Relaxed point defects in Ba2GaNbO6 (Fm-3m)

Each is one defect in a periodic cell, named by the atoms that it adds and removes. Nearby atoms may have rearranged, and its site needn't be the most stable one. Unless it was free, the lattice is the bulk crystal's, which may come from another functional.

One interstitial Co atom (Ba12CoGa6Nb6O36, charge +3, atomic moments summing to 1.9 μB), loosely relaxed in r2SCAN:
61
Lattice="8.0641 -4.032 4.032 8.0641 4.032 -4.032 4.032 8.0641 4.032" pbc="T T T"
Ba 6.095 2.028 -2.011
O 8.094 4.003 -2.005
Ba 10.054 6.025 -2.03
Ba 10.106 1.984 -1.478
O 8.098 6.064 -0.06
Ga 8.077 -0.028 0.04
Ga 16.087 0.049 -0.013
Nb 4.122 0.091 0.006
O 3.989 1.999 0.009
O 6.038 3.994 -0.048
Nb 8.065 4.03 0
Ga 12.136 4.019 0.026
O 14.117 4.033 0.004
O 12.139 6.063 -0.007
Nb 12.006 7.971 -0.004
O 10.096 8.099 -0.002
O 12.296 10.11 -0.017
O 10.102 -0.062 0.082
O 8.029 1.998 0.064
O 12.152 1.985 0.074
O 10.091 4.069 0.05
Ba 6.02 6.078 1.482
Ba 6.039 -2.028 2.05
O 12.117 -0.053 2.033
O 4.016 -0.022 2.008
O 8.043 -0.007 2.028
Ba 6.072 2.036 2.033
Ba 14.11 2.023 1.958
O 16.149 4.037 2.007
O 4.047 4.051 2.026
O 8.035 4.059 2.006
O 12.075 4.083 2
Ba 10.033 6.035 2.013
Ba 14.135 6.059 2.027
O 8.045 8.043 2.041
O 12.115 8.083 1.994
Ba 10.083 2.007 2.075
O 16.123 8.061 2.052
O 8.09 -2.033 4.036
Nb 8.064 -0.001 4.033
O 10.075 -0.003 4.03
Ga 12.057 0.011 4.007
O 8.038 2.03 4.03
O 12.04 2.045 3.96
Ga 8.104 3.98 4.047
O 10.041 4.092 4.023
Nb 12.045 4.102 3.988
O 14.089 4.09 3.953
Ga 16.113 4.057 3.994
O 6.079 4.229 4.036
Co 6.048 6.047 4.033
O 12.062 6.079 4.016
O 6.016 7.865 4.03
O 10.064 8.027 4.036
O 18.182 8.002 4.043
O 7.864 6.016 4.051
O 16.16 6.014 4.051
Nb 16.179 7.991 4.078
Ba 10.087 2.026 6.016
O 12.099 4.032 6.014
Ba 14.089 6.035 6.038

One interstitial Co atom (Ba12CoGa6Nb6O36, charge +1), loosely relaxed in r2SCAN:
61
Lattice="8.0641 -4.032 4.032 8.0641 4.032 -4.032 4.032 8.0641 4.032" pbc="T T T"
Ba 6.073 2 -1.991
O 8.076 4.019 -1.999
Ba 10.086 6.039 -2.014
Ba 10.092 1.986 -1.587
O 8.092 6.061 -0.055
Ga 8.046 -0.024 0.03
Ga 16.1 0.032 -0.002
O 3.998 1.981 0.004
O 6.041 4 -0.042
Nb 8.065 4.029 -0.001
Ga 12.122 4.047 0.019
O 14.115 4.037 0.008
O 10.089 4.063 0.044
O 12.139 6.086 -0.002
O 10.118 8.098 -0.002
Nb 12.102 8.067 -0.001
O 12.201 10.126 -0.018
O 10.1 -0.062 0.072
O 8.037 2 0.06
O 12.147 1.987 0.066
Ba 6.023 6.068 1.588
Ba 6.025 -2.02 2.03
O 4.016 -0.02 2.034
O 8.042 -0.012 2.026
O 12.113 -0.048 2.038
Ba 6.038 2.021 2.011
Ba 10.085 2.001 2.046
Ba 14.105 2.023 1.983
O 4.043 4.047 2.002
O 8.051 4.043 2
O 16.147 4.04 2.01
O 12.078 4.077 1.996
Ba 10.053 6.063 1.999
Ba 14.127 6.07 2.019
O 8.046 8.039 2.012
O 12.111 8.081 2.022
O 16.143 8.044 2.059
O 8.063 -2.023 4.039
Nb 8.062 -0.002 4.034
O 10.073 -0.007 4.025
Ga 12.068 -0.025 4.015
O 8.055 2.023 4.026
O 12.041 2.038 3.966
Ga 8.089 3.997 4.035
Ga 16.139 4.049 4.006
O 6.096 4.136 4.037
O 10.052 4.058 4.015
Nb 12.055 4.083 3.993
O 14.09 4.086 3.961
Co 6.072 6.073 4.035
O 12.061 6.071 4.016
O 5.997 7.998 4.03
O 10.046 8.036 4.039
O 18.173 8.025 4.049
Nb 8.051 8.054 4.036
O 7.995 5.999 4.052
O 16.16 6.017 4.052
Nb 16.168 8.005 4.073
Ba 10.1 2.016 6.036
O 12.079 4.047 6.007
Ba 14.098 6.023 6.048

One interstitial Co atom (Ba12CoGa6Nb6O36, charge +2, atomic moments summing to 1 μB), loosely relaxed in r2SCAN:
61
Lattice="8.0641 -4.032 4.032 8.0641 4.032 -4.032 4.032 8.0641 4.032" pbc="T T T"
Ba 6.09 2.012 -2
O 8.089 4.008 -1.999
Ba 10.067 6.036 -2.016
Ba 10.111 1.976 -1.529
O 8.094 6.065 -0.052
Ga 8.059 -0.027 0.035
Nb 4.061 0.059 0.005
O 3.993 1.991 0.008
O 6.041 3.999 -0.038
Nb 8.065 4.031 0
Ga 12.129 4.033 0.026
O 14.116 4.036 0.009
O 10.088 4.063 0.041
O 12.135 6.071 -0.006
Nb 12.066 8.003 -0.002
O 10.115 8.106 -0.003
O 12.265 10.119 -0.017
O 10.101 -0.062 0.073
O 8.034 1.997 0.055
O 12.15 1.991 0.069
Ba 6.017 6.085 1.531
Ba 6.03 -2.031 2.04
O 12.117 -0.052 2.033
O 4.02 -0.018 2.024
O 8.039 -0.009 2.026
Ba 6.06 2.026 2.018
Ba 14.109 2.025 1.978
O 4.043 4.048 2.01
O 16.152 4.039 2.009
O 8.039 4.054 2
O 12.076 4.082 2.001
Ba 10.039 6.051 2.002
Ba 14.137 6.064 2.024
O 8.05 8.045 2.023
O 12.11 8.081 2.012
Ba 10.084 2.005 2.055
O 16.133 8.053 2.058
Ga 8.04 -3.99 4.024
O 8.075 -2.027 4.042
Nb 8.064 -0.001 4.033
O 10.077 -0.006 4.025
Ga 12.064 -0.003 4.008
O 8.053 2.025 4.023
O 12.042 2.039 3.965
Ga 8.087 3.988 4.042
O 6.079 4.135 4.034
O 10.044 4.081 4.014
Nb 12.048 4.093 3.993
O 14.091 4.091 3.961
Ga 16.132 4.057 4
Co 6.048 6.047 4.033
O 12.059 6.074 4.014
O 6.016 7.959 4.031
O 10.044 8.02 4.038
O 7.894 6.007 4.051
O 16.164 6.019 4.053
Nb 16.176 8.001 4.074
O 18.179 8.013 4.052
Ba 10.097 2.029 6.026
O 12.09 4.04 6.008
Ba 14.086 6.03 6.043

One interstitial Co atom (Ba12CoGa6Nb6O36, charge +4, atomic moments summing to 2.8 μB), loosely relaxed in r2SCAN:
61
Lattice="8.0641 -4.032 4.032 8.0641 4.032 -4.032 4.032 8.0641 4.032" pbc="T T T"
Ba 6.091 2.031 -2.01
O 8.1 3.995 -2.022
Ba 10.044 6.032 -2.032
Ba 10.115 1.974 -1.467
O 8.101 6.06 -0.061
Ga 8.084 -0.027 0.044
Nb 4.148 0.123 0.005
Ga 16.058 0.073 -0.018
O 3.987 2.01 0.012
O 6.04 3.992 -0.05
Nb 8.063 4.032 0.001
Ga 12.137 4.007 0.023
O 14.116 4.03 -0.001
O 12.14 6.052 -0.01
Nb 11.979 7.939 -0.002
O 10.09 8.101 0
O 12.331 10.103 -0.013
O 10.101 -0.067 0.077
O 8.028 2.003 0.063
O 12.159 1.981 0.07
O 10.087 4.069 0.051
Ba 6.016 6.085 1.463
O 12.12 -0.054 2.029
O 4.008 -0.028 1.995
O 8.044 -0.005 2.029
Ba 6.083 2.031 2.034
Ba 14.103 2.031 1.969
O 16.147 4.035 2.006
O 4.055 4.058 2.04
O 8.029 4.065 2.025
O 12.073 4.084 2.004
Ba 10.036 6.032 2.012
Ba 14.142 6.049 2.034
O 12.121 8.085 1.985
O 16.117 8.071 2.03
Ba 6.049 -2.028 2.053
Ba 10.091 1.997 2.067
O 8.038 8.042 2.05
O 8.095 -2.032 4.036
Nb 8.064 -0.001 4.033
O 10.076 -0.001 4.034
Ga 12.055 0.023 4.011
O 8.033 2.029 4.029
O 12.033 2.048 3.964
O 10.05 4.102 4.028
Nb 12.058 4.103 3.983
O 14.09 4.097 3.957
Ga 16.107 4.057 3.991
O 6.076 4.264 4.039
Co 6.048 6.047 4.035
O 7.829 6.022 4.048
O 16.161 6.016 4.049
O 12.063 6.078 4.018
O 6.019 7.829 4.027
O 10.07 8.026 4.035
O 18.174 7.993 4.038
Ga 8.134 3.956 4.052
Nb 16.166 7.991 4.083
Ba 10.077 2.025 6.013
O 12.106 4.022 6.036
Ba 14.082 6.046 6.032
